Relaxed surfaces of Si4TeS3 (Pmn21)

Miller indices refer to the conventional cell with roughly a = 10.9 Å, b = 5.6 Å, c = 5.5 Å. A slab's termination, or an adsorbate's site, needn't be the most stable one. Unless it was free, the lattice is the bulk crystal's, which may come from another functional.

A (100) slab (6 S, 8 Si and 2 Te atoms), relaxed in r2SCAN+rVV10 with the first 8 atoms held:
16
Lattice="5.5481 0 0 0 5.6185 0 0 0 22.5958" pbc="T T F"
Si 2.757 1.143 9.945
Te 5.467 1.433 9.945
Si 0.307 4.33 9.945
S 2.545 4.467 9.945
Si 0.334 1.681 12.724
S 2.669 1.686 12.651
Si 3.108 3.938 12.687
S 5.443 3.932 12.76
Si 0.328 1.898 7.293
Si 3.055 4.091 7.538
S 2.639 1.869 7.6
S 5.393 4.131 7.622
Si 3.058 1.261 15.084
Si 0.023 4.501 15.105
S 5.313 1.137 15.151
Te 2.655 4.263 15.392

A (110) slab (18 S, 24 Si and 6 Te atoms), relaxed in r2SCAN+rVV10 with the first 20 atoms held:
48
Lattice="5.5481 0 0 0 12.3893 0 0 0 29.075" pbc="T T F"
S 5.319 0.522 11.808
Si 3.081 0.584 11.93
Si 0.307 6.884 12.138
S 2.545 6.947 12.26
Si 3.108 4.263 13.031
S 5.443 4.195 13.059
Si 0.334 10.708 13.523
S 2.669 10.645 13.561
Si 2.757 7.987 14.304
Te 2.693 1.898 14.512
Te 5.467 8.118 14.563
Si 5.531 2.03 14.771
S 5.443 11.761 15.514
Si 3.108 11.698 15.552
Si 0.334 5.754 16.044
S 2.669 5.821 16.016
S 5.319 3.07 16.816
Si 3.081 3.132 16.938
Si 0.307 9.432 17.145
S 2.545 9.494 17.267
Si 0.404 3.642 7.295
Si 3.249 1.344 7.355
S 2.642 3.582 7.747
S 5.335 1.595 8.223
Si 0.413 8.07 8.67
S 2.616 7.932 8.831
Te 5.53 5.299 9.423
Te 2.609 12.006 9.377
Si 2.859 4.895 9.586
Si 5.542 12.144 9.668
Si 3.026 8.977 10.71
S 5.412 8.799 10.762
Si 0.21 3.088 11.128
S 2.756 3.093 11.106
Si 2.984 6.929 17.948
S 5.53 6.924 17.969
S 2.638 1.218 18.313
Si 0.252 1.04 18.365
Si 2.768 10.262 19.407
Si 0.085 5.122 19.489
Te 2.756 4.718 19.652
Te 5.383 10.4 19.698
S 5.39 2.085 20.244
Si 3.187 1.947 20.405
S 2.561 8.422 20.852
S 5.416 6.435 21.328
Si 0.475 8.672 21.721
Si 3.179 6.374 21.781

A (211) slab (48 S, 64 Si and 16 Te atoms), relaxed in r2SCAN+rVV10 with the first 48 atoms held:
128
Lattice="13.5749 0 0 0.1159 15.7918 0 0 0 27.1051" pbc="T T F"
S 1.943 3.003 11.623
S 5.268 5.086 11.647
S 2.001 10.899 11.623
S 5.326 12.981 11.647
S 12.114 1.137 11.71
S 12.172 9.033 11.71
Te 1.818 6.896 11.837
Te 1.876 14.792 11.837
S 8.52 2.644 11.913
Te 8.582 6.856 11.87
S 8.578 10.54 11.913
Te 8.64 14.752 11.87
S 5.094 0.738 12.033
S 11.822 4.686 11.969
S 5.152 8.634 12.033
S 11.88 12.582 11.969
Si 7.484 1.169 13.347
Si 7.542 9.065 13.347
Si 10.74 3.401 13.531
Si 10.798 11.297 13.531
Si 0.48 0.798 13.646
Si 0.533 5.242 13.617
Si 4.011 7.349 13.553
Si 0.538 8.694 13.646
Si 0.591 13.138 13.617
Si 4.069 15.244 13.553
Si 3.724 3.009 13.847
Si 7.224 5.077 13.75
Si 3.781 10.905 13.847
Si 7.282 12.973 13.75
Si 10.57 6.957 13.868
Si 10.628 14.853 13.868
S 13.25 6.918 14.834
S 13.308 14.814 14.834
S 2.942 1.105 14.859
S 9.847 5.052 14.922
S 3 9.001 14.859
S 9.905 12.948 14.922
Te 13.067 2.915 15.049
Te 13.125 10.811 15.049
Te 6.257 2.875 15.081
S 6.253 6.559 15.124
Te 6.315 10.771 15.081
S 6.311 14.455 15.124
S 9.496 0.705 15.181
S 2.826 4.653 15.244
S 9.554 8.601 15.181
S 2.884 12.549 15.244
Si 7.591 0.063 6.796
Si 6.245 13.865 7.225
Si 5.769 5.217 7.409
Si 0.598 6.554 7.381
Si 5.698 8.684 7.447
Si 0.76 14.538 7.4
Si 8.287 10.948 7.549
Si 5.548 0.872 7.642
Si 8.206 2.942 7.603
Si 12.002 5.242 7.771
Si 12.176 13.231 7.781
Te 4.159 3.064 8.295
Te 10.87 2.86 8.515
Te 4.234 10.706 8.471
Te 10.946 10.821 8.53
S 4.649 14.967 8.505
S 4.723 6.904 8.56
S 0.32 8.324 8.706
S 7.692 9.115 8.757
S 0.445 0.659 8.866
S 7.545 1.164 8.93
S 0.487 4.878 8.925
S 7.519 12.7 8.931
S 0.575 12.936 8.943
S 7.442 4.716 9.011
S 10.834 6.55 9.07
S 10.966 14.548 9.079
Si 2.459 1.193 10.187
Si 2.499 4.713 10.247
Si 6.269 11.303 10.323
Si 2.713 12.611 10.323
Si 10.001 12.926 10.346
Si 6.155 3.394 10.413
Si 9.912 4.987 10.378
Si 12.972 7.276 10.416
Si 9.394 9.092 10.431
Si 13.054 15.198 10.414
Si 3.094 9.251 10.453
Si 9.522 1.156 10.579
Si 12.82 2.962 10.597
Si 6.068 6.913 10.591
Si 12.855 10.839 10.605
Si 6.093 14.879 10.692
Si 9.022 6.935 16.53
Si 5.29 12.985 16.511
Si 1.791 3.281 16.59
Si 5.355 5.061 16.588
Si 1.691 11.303 16.697
Si 9.056 14.958 16.663
Si 1.896 6.849 16.773
Si 5.166 0.907 16.893
Si 5.149 8.755 16.863
Si 12.248 13.052 16.936
Si 1.862 14.772 16.89
Si 8.185 2.871 17.089
Si 8.153 10.593 17.19
Si 12.197 4.764 17.266
Si 12.55 1.524 17.421
Si 10.621 10.152 17.382
S 0.798 13.017 17.937
S 4.076 2.611 18.05
S 0.817 5.171 18.005
S 0.952 8.602 18.002
S 7.208 8.808 18.111
S 4.112 10.385 18.119
S 7.163 1.113 18.16
S 7.026 4.488 18.244
Te 11.249 15.331 18.198
S 0.9 0.668 18.272
S 7.164 12.112 18.423
Te 4.109 6.702 18.523
Te 11.082 6.84 18.502
S 11.074 11.956 18.45
Te 4.097 14.687 18.545
S 11.863 3.084 18.688
Si 6.045 2.793 19.408
Si 13.586 7.03 19.366
Si 2.799 8.919 19.401
Si 2.868 1.208 19.453
Si 6.089 10.426 19.476

A (111) slab (18 S, 24 Si and 6 Te atoms), relaxed in r2SCAN+rVV10 with the first 19 atoms held:
48
Lattice="7.8961 0 0 3.8983 11.7266 0 0 0 25.1095" pbc="T T F"
Si 4.417 4.928 10.494
S 11.019 10.696 10.545
Si 8.758 4.762 10.847
Te 8.873 7.537 11.34
S 5.189 7.52 11.39
Si 3.097 1.603 11.538
Si 6.549 1.615 11.505
S 2.772 4.301 12.031
Si 4.417 10.092 12.34
S 7.121 4.27 12.44
Si 8.758 9.996 12.718
S 4.879 1.112 12.914
Si 6.672 6.926 13.05
Te 0.987 1.023 13.162
Si 2.766 6.759 13.517
S 10.668 9.602 13.926
Si 8.414 3.599 14.212
S 7.121 9.367 14.262
Si 4.86 3.433 14.565
Si 4.998 5.948 7.289
Te 4.986 8.721 7.534
S 9.321 10.087 7.685
Si 7.144 3.464 7.816
Si 2.617 3.401 7.939
Si 7.823 11.383 8.409
S 6.737 5.556 8.628
Si 5.429 11.267 8.55
S 3.121 5.519 8.777
Te 4.843 2.172 9.208
Si 10.551 8.944 9.209
S 8.801 2.84 9.359
Si 6.637 8.119 9.74
S 6.811 10.628 10.28
S 9.102 6.515 15.184
Si 2.84 0.172 15.259
Si 7.068 0.204 15.334
Te 5.004 6.083 15.364
S 6.778 2.791 15.702
Si 8.592 8.916 15.928
S 3.256 2.694 15.992
Si 4.892 8.864 16.286
S 4.942 11.31 16.593
Si 7.183 6.167 17.036
Si 2.775 6.28 17.044
Te 8.988 11.46 17.169
Si 4.896 2.389 17.428
S 6.944 8.304 17.512
S 3.217 8.357 17.633

A (210) slab (30 S, 40 Si and 10 Te atoms), relaxed in r2SCAN+rVV10 with the first 32 atoms held:
80
Lattice="5.5481 0 0 0 15.7543 0 0 0 32.0205" pbc="T T F"
S 5.443 0.908 12.821
Si 3.108 8.764 12.85
Si 3.108 0.861 12.876
S 5.319 4.829 12.879
S 5.443 8.709 12.898
Si 2.757 12.7 12.873
Si 3.081 4.926 12.975
Te 5.467 12.907 13.077
Te 2.693 6.993 15.006
Si 0.307 14.973 15.107
Si 0.334 3.285 15.206
Si 5.531 7.2 15.209
Si 0.334 11.136 15.233
S 2.669 11.191 15.185
S 2.545 15.071 15.203
S 2.669 3.237 15.262
Si 2.757 0.953 16.811
Si 3.108 4.868 16.814
S 5.443 4.915 16.759
S 5.319 8.836 16.817
S 5.443 12.716 16.836
Si 3.108 12.771 16.788
Si 3.081 8.934 16.913
Te 5.467 1.16 17.015
Te 2.693 11 18.944
Si 0.307 3.226 19.045
S 2.545 3.324 19.141
Si 0.334 7.292 19.144
Si 5.531 11.207 19.147
S 2.669 15.198 19.123
S 2.669 7.245 19.2
Si 0.334 15.143 19.171
Te 3.781 15.303 6.415
S 2.603 3.372 7.034
S 4.038 7.753 7.064
Si 1.17 15.08 7.127
Si 1.995 11.266 7.289
Si 2.163 6.777 7.555
Si 0.193 2.515 7.697
S 4.171 11.218 7.844
Si 3.529 1.571 7.98
S 1.406 13.231 8.453
Si 3.127 4.704 8.737
S 1.366 0.883 8.799
Si 4.181 9.112 8.769
S 5.392 4.402 8.961
Te 1.303 8.975 9.092
Si 4.966 12.804 9.444
Te 2.655 3.106 10.923
Si 0.422 11.181 11.024
Si 5.461 3.321 11.151
Si 0.463 7.214 11.245
S 2.619 11.328 11.195
Si 0.388 15.007 11.326
S 2.718 6.912 11.548
S 2.658 14.873 11.553
S 5.492 1.241 20.472
S 5.432 9.034 20.468
Si 3.162 8.9 20.694
Si 3.237 0.939 20.775
S 5.393 12.579 20.825
Si 2.687 4.832 20.869
Si 3.196 12.726 20.996
Te 5.429 5.047 21.097
Si 2.192 11.103 22.576
Te 4.077 14.932 22.928
S 2.618 3.751 23.06
S 4.14 7.27 23.221
Si 0.353 3.449 23.283
Si 1.407 14.795 23.251
S 4.18 10.676 23.567
Si 0.755 6.582 24.04
S 1.397 12.689 24.177
Si 2.967 5.638 24.323
Si 4.937 1.375 24.466
Si 4.769 12.641 24.731
Si 3.944 8.827 24.894
S 1.264 0.4 24.957
S 5.377 4.781 24.987
Te 1.007 8.604 25.605

A (110) slab (24 S, 32 Si and 8 Te atoms), relaxed in r2SCAN+rVV10 with the first 22 atoms held:
64
Lattice="5.5481 0 0 0 12.3893 0 0 0 34.0826" pbc="T T F"
S 2.669 10.645 13.561
Si 2.757 7.987 14.304
Te 2.693 1.898 14.512
Te 5.467 8.118 14.563
Si 5.531 2.03 14.771
S 5.443 11.761 15.514
Si 3.108 11.698 15.552
Si 0.334 5.754 16.044
S 2.669 5.821 16.016
S 5.319 3.07 16.816
Si 3.081 3.132 16.938
Si 0.307 9.432 17.145
S 2.545 9.494 17.267
Si 3.108 6.811 18.038
S 5.443 6.743 18.067
Si 0.334 0.866 18.531
S 2.669 0.804 18.569
Si 2.757 10.535 19.312
Te 2.693 4.446 19.52
Te 5.467 10.666 19.57
Si 5.531 4.578 19.778
S 5.443 1.919 20.521
Si 3.355 1.65 7.183
Si 0.509 3.882 7.238
S 2.731 3.823 7.725
S 5.402 1.83 8.149
Si 0.471 8.153 8.623
S 2.664 8.066 8.8
Te 2.69 12.213 9.093
Te 0.051 5.416 9.39
Si 0.065 12.325 9.482
Si 2.963 5.015 9.642
S 5.465 8.922 10.73
Si 3.073 9.15 10.677
S 3.06 3.095 11.081
Si 5.526 3.044 11.196
Si 3.081 0.688 11.605
S 5.377 0.654 11.64
Si 0.329 7.053 12.011
S 2.642 7.26 12.147
Si 3.171 4.206 13.134
S 5.447 3.983 13.294
Si 0.36 10.693 13.549
Si 3.135 1.872 20.533
S 2.673 8.581 20.789
Si 0.397 8.358 20.949
S 5.416 5.305 21.935
Si 3.103 5.511 22.072
S 2.602 11.911 22.443
Si 0.307 11.877 22.478
Si 2.752 9.521 22.886
S 0.286 9.469 23.001
Si 0.299 3.414 23.405
S 2.691 3.642 23.352
Si 0.189 7.549 24.44
Si 2.839 0.24 24.601
Te 2.825 7.149 24.692
Te 5.464 0.352 24.989
S 5.438 4.499 25.282
Si 3.245 4.411 25.459
S 2.628 10.734 25.934
S 5.505 8.741 26.357
Si 3.283 8.683 26.845
Si 0.581 10.915 26.9

A (100) slab (12 S, 16 Si and 4 Te atoms), relaxed in r2SCAN+rVV10 with the first 16 atoms held:
32
Lattice="5.5481 0 0 0 5.6185 0 0 0 33.638" pbc="T T F"
Si 0.334 1.681 12.724
S 2.669 1.686 12.651
Si 3.108 3.938 12.687
S 5.443 3.932 12.76
S 5.319 1.151 15.466
Si 3.081 1.288 15.466
Te 2.693 4.186 15.466
Si 5.531 4.476 15.466
Si 0.334 1.681 18.208
Si 3.108 3.938 18.245
S 5.443 3.932 18.172
S 2.669 1.686 18.281
Si 2.757 1.143 20.987
Te 5.467 1.433 20.987
Si 0.307 4.33 20.987
S 2.545 4.467 20.987
Si 0.844 2.222 7.109
Si 3.637 4.521 7.161
S 3.163 2.247 7.316
S 0.429 4.474 7.381
S 3.203 4.966 9.401
Si 3.321 1.645 9.545
Si 0.874 4.707 9.632
Te 0.429 1.738 9.761
Si 2.574 1.202 23.715
Si 5.315 3.469 23.681
S 2.054 3.395 24.021
S 4.811 1.219 24.189
S 2.014 0.602 25.938
Te 4.803 3.941 26.339
Si 2.191 3.988 26.254
Si 5.281 0.942 26.413

A (211) slab (72 S, 96 Si and 24 Te atoms), relaxed in r2SCAN+rVV10 with the first 60 atoms held:
192
Lattice="13.5749 0 0 0.1159 15.7918 0 0 0 33.5276" pbc="T T F"
Si 0.48 0.798 13.646
Si 0.533 5.242 13.617
Si 0.538 8.694 13.646
Si 0.591 13.138 13.617
Si 3.724 3.009 13.847
Si 7.224 5.077 13.75
Si 3.781 10.905 13.847
Si 7.282 12.973 13.75
Si 10.57 6.957 13.868
Si 10.628 14.853 13.868
S 13.25 6.918 14.834
S 13.308 14.814 14.834
S 2.942 1.105 14.859
S 9.847 5.052 14.922
S 3 9.001 14.859
S 9.905 12.948 14.922
Te 13.067 2.915 15.049
Te 13.125 10.811 15.049
Te 6.257 2.875 15.081
S 6.253 6.559 15.124
Te 6.315 10.771 15.081
S 6.311 14.455 15.124
S 9.496 0.705 15.181
S 2.826 4.653 15.244
S 9.554 8.601 15.181
S 2.884 12.549 15.244
Si 5.217 5.084 16.558
Si 5.274 12.98 16.558
Si 8.472 7.316 16.742
Si 8.53 15.212 16.742
Si 11.783 1.261 16.829
Si 1.686 3.368 16.764
Si 11.841 9.157 16.829
Si 1.744 11.264 16.764
Si 11.787 4.713 16.857
Si 11.845 12.609 16.857
Si 4.899 1.096 16.962
Si 4.957 8.992 16.962
Si 8.245 2.976 17.08
Si 1.456 6.924 17.058
Si 8.303 10.872 17.08
Si 1.514 14.82 17.058
S 10.925 2.937 18.046
S 10.983 10.833 18.046
S 7.521 1.071 18.133
S 0.675 5.02 18.07
S 7.579 8.967 18.133
S 0.733 12.916 18.07
S 3.927 2.578 18.335
Te 3.989 6.79 18.292
Te 10.8 6.83 18.26
S 3.985 10.474 18.335
Te 4.047 14.686 18.292
Te 10.858 14.726 18.26
S 7.229 4.62 18.392
S 7.287 12.516 18.392
S 0.501 0.672 18.455
S 0.559 8.568 18.455
Si 2.891 1.103 19.769
Si 2.949 8.999 19.769
Si 10.473 5.343 6.818
Si 8.076 15.601 6.769
Si 8.052 2.154 7.037
Si 6.594 4.092 6.957
Te 4.527 2.464 7.215
Si 5.725 0.295 7.329
Te 10.621 2.588 7.29
Si 5.656 8.816 7.424
Si 6.015 12.758 7.357
Si 11.565 13.453 7.494
Si 0.451 14.246 7.503
Si 8.409 10.92 7.663
Si 12.461 5.921 8.007
S 4.685 14.471 8.062
Te 4.233 10.92 8.231
S 13.171 7.867 8.533
Te 11.067 11.044 8.518
S 4.52 7.32 8.652
S 13.514 0.475 8.833
S 0.118 4.329 8.808
S 7.815 9.045 8.772
S 7.555 0.903 8.857
S 0.683 12.721 9.038
S 7.149 4.538 9.15
S 10.537 5.671 9.091
S 7.64 12.523 9.194
S 10.755 14.591 9.243
Si 1.952 0.995 9.819
Si 10.402 3.372 9.764
Si 2.107 4.554 9.901
Si 3.588 8.723 10.094
Si 2.581 12.579 10.246
Si 6.385 6.478 10.364
Si 9.91 12.849 10.413
Si 5.873 3.278 10.524
Si 9.36 9.065 10.459
Si 9.164 1.388 10.556
Si 6.41 11.116 10.622
Si 12.782 15.135 10.579
Si 12.703 7.352 10.665
Si 13.093 11.1 10.788
Si 12.535 3.023 10.861
Si 6.132 14.66 10.864
S 1.222 2.785 11.197
S 1.643 11.016 11.51
Te 1.714 6.797 11.585
S 7.798 2.587 11.838
Te 8.728 6.796 11.819
Te 1.9 14.854 11.796
S 5.46 5.086 11.899
S 12.397 9.215 11.902
S 8.274 10.464 11.941
S 12.081 1.086 11.967
S 5.128 8.594 11.963
Te 8.647 14.81 11.958
S 5.585 12.835 12.059
S 5.121 0.516 12.227
S 12.046 4.704 12.249
S 12.138 12.717 12.16
Si 7.304 8.789 13.218
Si 7.109 0.981 13.321
Si 3.971 7.335 13.471
Si 10.846 11.355 13.533
Si 10.739 3.411 13.588
Si 3.995 15.111 13.707
Si 12.884 10.802 19.777
Si 6.154 11.148 19.78
Si 6.193 3.285 19.884
Si 13.055 7.213 19.894
Si 13.091 15.19 19.947
Si 12.661 2.951 19.954
Si 9.662 5.209 20.211
Si 5.991 6.896 20.212
Si 5.99 14.691 20.249
Si 9.863 8.809 20.294
Si 9.827 13.03 20.305
Si 9.687 0.738 20.43
Si 2.989 5.027 20.371
Si 2.866 13.047 20.587
S 11.905 1.135 21.094
S 12.053 9.059 21.074
S 11.888 12.413 21.119
S 5.156 4.982 21.247
S 5.109 12.797 21.197
S 11.605 4.511 21.268
S 4.772 0.518 21.439
S 4.899 8.54 21.352
Te 1.776 2.834 21.588
S 9.323 7.047 21.621
Te 1.78 10.776 21.58
Te 8.24 2.824 21.866
S 2.134 6.568 21.87
S 9.511 14.736 21.854
Te 8.656 10.665 22.061
S 2.173 14.474 22.346
Si 11.274 10.94 22.728
Si 4.136 7.093 22.92
Si 10.67 3.403 23.102
Si 11.125 6.752 23.125
Si 11.476 14.698 23.171
Si 4.229 15.072 23.214
Si 3.904 2.828 23.291
Si 1.065 4.962 23.396
Si 3.76 10.716 23.436
Si 7.68 5.414 23.566
Si 0.812 8.541 23.688
Si 0.865 13.131 23.744
Si 0.845 1.038 23.915
Si 6.348 2.313 23.881
S 9.938 5.191 24.3
S 10.615 8.565 24.442
Si 8.558 9.365 24.399
S 2.976 8.819 24.503
Si 8.268 12.643 24.539
S 10.604 0.547 24.585
S 3.125 1.145 24.584
S 3.047 4.529 24.555
S 10.685 12.971 24.554
Te 6.913 7.607 24.897
S 13.462 10.308 24.925
S 2.685 12.157 24.913
S 0.117 2.858 25.013
S 6.687 4.095 25.046
Te 0.169 6.746 25.566
S 8.349 10.862 25.875
Te 0.584 14.859 25.856
Si 2.039 2.999 26.035
Si 10.271 14.626 26.002
Si 1.841 10.38 26.081
Si 12.201 8.823 26.187
Si 11.854 0.33 26.554
Te 7.913 14.379 26.556

A (010) slab (36 S, 48 Si and 12 Te atoms), relaxed in r2SCAN+rVV10 with the first 48 atoms held:
96
Lattice="11.0421 0 0 0 11.0961 0 0 0 31.1155" pbc="T T F"
S 2.706 0.105 12.205
S 8.336 0.105 12.205
Si 2.779 2.44 12.21
Si 8.263 2.44 12.21
S 2.706 5.653 12.205
S 8.336 5.653 12.205
Si 2.779 7.988 12.21
Si 8.263 7.988 12.21
Te 0 2.855 12.458
Te 0 8.404 12.458
Si 5.521 5.241 12.603
Si 5.521 10.789 12.603
Si 0 0.017 12.748
S 5.521 3.003 12.74
Si 0 5.565 12.748
S 5.521 8.551 12.74
S 0 0.229 15.043
Si 5.521 2.791 15.034
S 0 5.777 15.043
Si 5.521 8.339 15.034
Si 0 2.467 15.18
Si 0 8.015 15.18
Te 5.521 0.081 15.324
Te 5.521 5.629 15.324
S 2.815 2.879 15.578
S 8.227 2.879 15.578
Si 2.742 5.214 15.572
Si 8.3 5.214 15.572
S 2.815 8.427 15.578
S 8.227 8.427 15.578
Si 2.742 10.762 15.572
Si 8.3 10.762 15.572
S 2.706 0.105 17.823
S 8.336 0.105 17.823
Si 2.779 2.44 17.829
Si 8.263 2.44 17.829
S 2.706 5.653 17.823
S 8.336 5.653 17.823
Si 2.779 7.988 17.829
Si 8.263 7.988 17.829
Te 0 2.855 18.077
Te 0 8.404 18.077
Si 5.521 5.241 18.222
Si 5.521 10.789 18.222
Si 0 0.017 18.367
S 5.521 3.003 18.359
Si 0 5.565 18.367
S 5.521 8.551 18.359
Si 0 1.374 7.359
S 0 0.403 9.292
Si 0 2.604 9.367
Te 5.521 0.107 9.462
Te 5.521 5.673 9.511
Si 0 7.951 9.716
S 0 5.862 9.876
S 2.916 2.908 10.013
S 8.126 2.908 10.013
Si 2.711 5.236 9.958
Si 8.331 5.236 9.958
Si 5.521 8.238 10.044
S 2.962 8.434 10.021
S 8.08 8.434 10.021
Si 2.805 10.743 9.979
Si 8.237 10.743 9.979
Si 5.521 2.731 10.07
S 0 0.106 20.655
Te 5.521 0.072 20.926
Si 0 2.416 21.022
Si 5.521 2.788 21.048
Te 5.521 5.615 21.024
S 0 5.573 21.136
S 2.776 2.845 21.172
S 8.266 2.845 21.172
Si 2.623 5.173 21.19
Si 8.419 5.173 21.19
Si 5.521 8.338 21.19
Si 2.699 10.676 21.202
Si 8.344 10.676 21.202
Si 0 8.037 21.3
S 2.736 8.365 21.268
S 8.306 8.365 21.268
S 2.797 0.072 23.347
S 8.246 0.072 23.347
Si 2.788 2.332 23.392
Si 8.254 2.332 23.392
S 5.521 2.864 23.41
S 2.615 5.563 23.405
S 8.427 5.563 23.405
Si 0 5.35 23.508
Si 2.692 7.889 23.508
Si 8.35 7.889 23.508
S 5.521 8.511 23.453
Si 5.521 5.066 23.649
Si 5.521 10.718 23.617
Te 0 2.616 23.75
Te 0 8.398 23.895

A (010) slab (36 S, 48 Si and 12 Te atoms), relaxed in r2SCAN+rVV10 with the first 48 atoms held:
96
Lattice="11.0421 0 0 0 11.0961 0 0 0 31.1155" pbc="T T F"
S 2.706 0.105 12.205
S 8.336 0.105 12.205
Si 2.779 2.44 12.21
Si 8.263 2.44 12.21
S 2.706 5.653 12.205
S 8.336 5.653 12.205
Si 2.779 7.988 12.21
Si 8.263 7.988 12.21
Te 0 2.855 12.458
Te 0 8.404 12.458
Si 5.521 5.241 12.603
Si 5.521 10.789 12.603
Si 0 0.017 12.748
S 5.521 3.003 12.74
Si 0 5.565 12.748
S 5.521 8.551 12.74
S 0 0.229 15.043
Si 5.521 2.791 15.034
S 0 5.777 15.043
Si 5.521 8.339 15.034
Si 0 2.467 15.18
Si 0 8.015 15.18
Te 5.521 0.081 15.324
Te 5.521 5.629 15.324
S 2.815 2.879 15.578
S 8.227 2.879 15.578
Si 2.742 5.214 15.572
Si 8.3 5.214 15.572
S 2.815 8.427 15.578
S 8.227 8.427 15.578
Si 2.742 10.762 15.572
Si 8.3 10.762 15.572
S 2.706 0.105 17.823
S 8.336 0.105 17.823
Si 2.779 2.44 17.829
Si 8.263 2.44 17.829
S 2.706 5.653 17.823
S 8.336 5.653 17.823
Si 2.779 7.988 17.829
Si 8.263 7.988 17.829
Te 0 2.855 18.077
Te 0 8.404 18.077
Si 5.521 5.241 18.222
Si 5.521 10.789 18.222
Si 0 0.017 18.367
S 5.521 3.003 18.359
Si 0 5.565 18.367
S 5.521 8.551 18.359
Si 0 1.535 7.323
S 0 0.459 9.194
Si 0 2.651 9.393
Te 5.521 0.095 9.474
Te 5.521 5.667 9.525
Si 0 7.961 9.698
S 0 5.875 9.828
S 2.909 2.913 10.014
S 8.133 2.913 10.014
Si 2.712 5.241 9.955
Si 8.33 5.241 9.955
Si 5.521 8.242 10.039
S 2.965 8.436 10.018
S 8.077 8.436 10.018
Si 2.804 10.735 9.98
Si 8.238 10.735 9.98
Si 5.521 2.733 10.077
S 0 0.113 20.672
Te 5.521 0.05 20.929
Si 0 2.394 21.005
Si 5.521 2.784 21.025
S 0 5.605 21.041
Te 5.521 5.6 21.003
S 2.77 2.823 21.149
S 8.272 2.823 21.149
Si 2.64 5.147 21.145
Si 8.402 5.147 21.145
Si 0 8.045 21.244
Si 5.521 8.339 21.168
S 2.729 8.353 21.243
S 8.313 8.353 21.243
Si 2.704 10.682 21.178
Si 8.338 10.682 21.178
S 2.808 0.045 23.334
S 8.234 0.045 23.334
Si 2.779 2.312 23.383
Si 8.263 2.312 23.383
S 5.521 2.878 23.398
Si 0 5.37 23.431
S 2.603 5.541 23.361
S 8.439 5.541 23.361
S 5.521 8.502 23.434
Si 2.693 7.863 23.478
Si 8.349 7.863 23.478
Si 5.521 10.704 23.628
Te 0 2.596 23.717
Si 5.521 5.048 23.657
Te 0 8.329 23.877

A (111) slab (30 S, 40 Si and 10 Te atoms), relaxed in r2SCAN+rVV10 with the first 32 atoms held:
80
Lattice="7.8961 0 0 3.8983 11.7266 0 0 0 32.5441" pbc="T T F"
Si 8.758 9.996 12.718
S 4.879 1.112 12.914
Si 6.672 6.926 13.05
Te 0.987 1.023 13.162
Si 2.766 6.759 13.517
S 10.668 9.602 13.926
Si 8.414 3.599 14.212
S 7.121 9.367 14.262
Si 4.86 3.433 14.565
Te 4.975 6.208 15.058
S 9.187 6.191 15.108
Si 2.65 0.286 15.222
Si 7.095 0.274 15.255
S 6.77 2.972 15.748
Si 8.414 8.763 16.058
S 3.223 2.941 16.157
Si 4.86 8.667 16.436
S 4.879 11.509 16.631
Si 2.774 5.597 16.768
Te 8.883 11.421 16.879
Si 6.764 5.43 17.235
S 6.77 8.273 17.643
Si 4.516 2.27 17.929
S 3.223 8.038 17.979
Si 0.961 2.104 18.282
S 5.289 4.862 18.825
Te 8.973 4.879 18.775
Si 10.546 10.684 18.939
Si 7.095 10.672 18.973
S 2.872 1.643 19.465
Si 4.516 7.434 19.775
S 7.221 1.612 19.875
Te 5.258 7.317 6.999
Si 4.943 4.728 7.53
Si 2.546 2.746 7.901
S 9.074 9.282 7.854
Si 7.186 2.698 7.959
Si 7.245 10.509 8.025
Si 4.638 9.502 8.244
Te 4.585 1.17 8.941
S 3.176 4.753 9.038
S 6.438 4.417 9.172
S 0.964 2.033 9.296
Si 6.665 7.342 9.52
Si 10.494 9.1 9.467
S 6.222 9.605 9.87
S 10.785 10.915 10.768
Si 4.465 4.47 10.859
Si 8.928 4.79 11.044
Si 3.723 2.124 11.248
S 5.12 6.752 11.274
Te 8.942 7.602 11.294
Si 6.556 1.501 11.51
Si 4.326 10.108 12.329
S 2.753 4.643 12.509
S 7.186 4.457 12.582
Si 8.789 7.375 19.893
S 8.821 10.345 20.434
Si 6.772 4.738 20.62
Te 5.122 10.137 21.011
Si 2.717 4.755 21.155
S 7.111 6.876 21.192
S 2.799 6.998 21.244
Si 4.977 0.768 21.529
Si 0.61 1.067 21.629
S 6.693 0.099 22.875
Te 5.144 4.204 22.87
S 9.16 4.477 22.893
S 3.471 0.359 23.276
Si 6.538 10.004 23.28
Si 8.263 8.291 23.461
Si 4.795 6.976 23.578
Si 3.405 9.442 23.666
Si 7.445 4.792 24.506
Si 2.825 4.488 24.591
Si 5.268 0.565 24.732
S 6.925 6.957 24.765
S 5.093 10.19 24.869
S 3.264 6.611 25.077
Te 9.314 9.758 25.497
